Relaxed point defects in Mg4Te3S (Pmm2)

Each is one defect in a periodic cell, named by the atoms that it adds and removes. Nearby atoms may have rearranged, and its site needn't be the most stable one. Unless it was free, the lattice is the bulk crystal's, which may come from another functional.

One interstitial S atom (Mg32S9Te24), relaxed in r2SCAN+rVV10 with the lattice free:
65
Lattice="-8.7781 -8.9318 0.0434 -8.8861 9.0389 -0.057 26.4866 -0.0903 -12.26" pbc="T T T"
Mg 13.374 0.101 -12.213
Mg 13.222 4.517 -12.054
Mg 17.715 -4.547 -11.962
Mg 17.647 4.506 -12.042
Mg 13.3 -4.466 -11.934
S 15.639 0.888 -11.381
Te 6.585 -0.053 -10.766
S 11.018 4.501 -10.779
S 15.432 4.555 -10.822
S 15.522 -4.764 -10.717
S 11.074 -4.467 -10.726
Te 19.809 -0.044 -10.659
Te 10.977 0.066 -10.742
Te 14.699 -0.665 -9.635
Mg 15.434 2.483 -9.466
Mg 11.067 -2.4 -9.357
Mg 11.028 6.517 -9.358
Mg 11.067 -6.486 -9.279
Mg 6.662 -2.423 -9.308
Mg 6.618 2.286 -9.319
Mg 10.998 2.486 -9.322
Mg 15.601 -3.127 -8.956
Te 8.818 -6.641 -7.679
Te 8.872 -2.382 -7.653
Te 4.458 -2.312 -7.657
Te 4.393 2.379 -7.661
Te 13.24 2.425 -7.704
Te 8.808 2.347 -7.619
Te 13.183 -2.542 -7.527
Te 8.934 6.49 -7.546
Mg -0.023 0.036 -6.28
Mg 13.279 -0.004 -6.338
Mg 4.421 0.026 -6.204
Mg 8.84 -0.029 -6.203
Mg -0.053 4.52 -5.922
Mg 4.47 -4.419 -5.846
Mg 4.372 4.4 -5.751
Mg 0.099 -4.525 -5.694
S -2.174 -4.468 -4.558
Te 2.186 0.018 -4.585
Te -6.575 0.07 -4.611
Te -2.227 0.053 -4.617
S 2.124 4.504 -4.628
S -2.232 4.563 -4.635
S 2.331 -4.445 -4.532
Te 6.63 -0.014 -4.533
Mg -6.648 -2.37 -3.187
Mg -2.198 -2.392 -3.201
Mg -6.539 2.528 -3.248
Mg -2.246 2.51 -3.24
Mg 2.152 2.467 -3.22
Mg -2.248 6.581 -3.19
Mg -2.18 -6.487 -3.111
Mg 2.3 -2.396 -3.123
Te 0.026 -2.338 -1.552
Te -0.048 2.4 -1.574
Te -8.764 2.522 -1.639
Te -4.435 -6.559 -1.52
Te -8.834 -2.273 -1.451
Te -4.423 -2.315 -1.55
Te -4.405 2.424 -1.511
Te -4.399 6.737 -1.454
Mg -0.025 0.036 -0.152
Mg -8.789 0.176 -0.169
Mg -4.481 0.039 -0.108
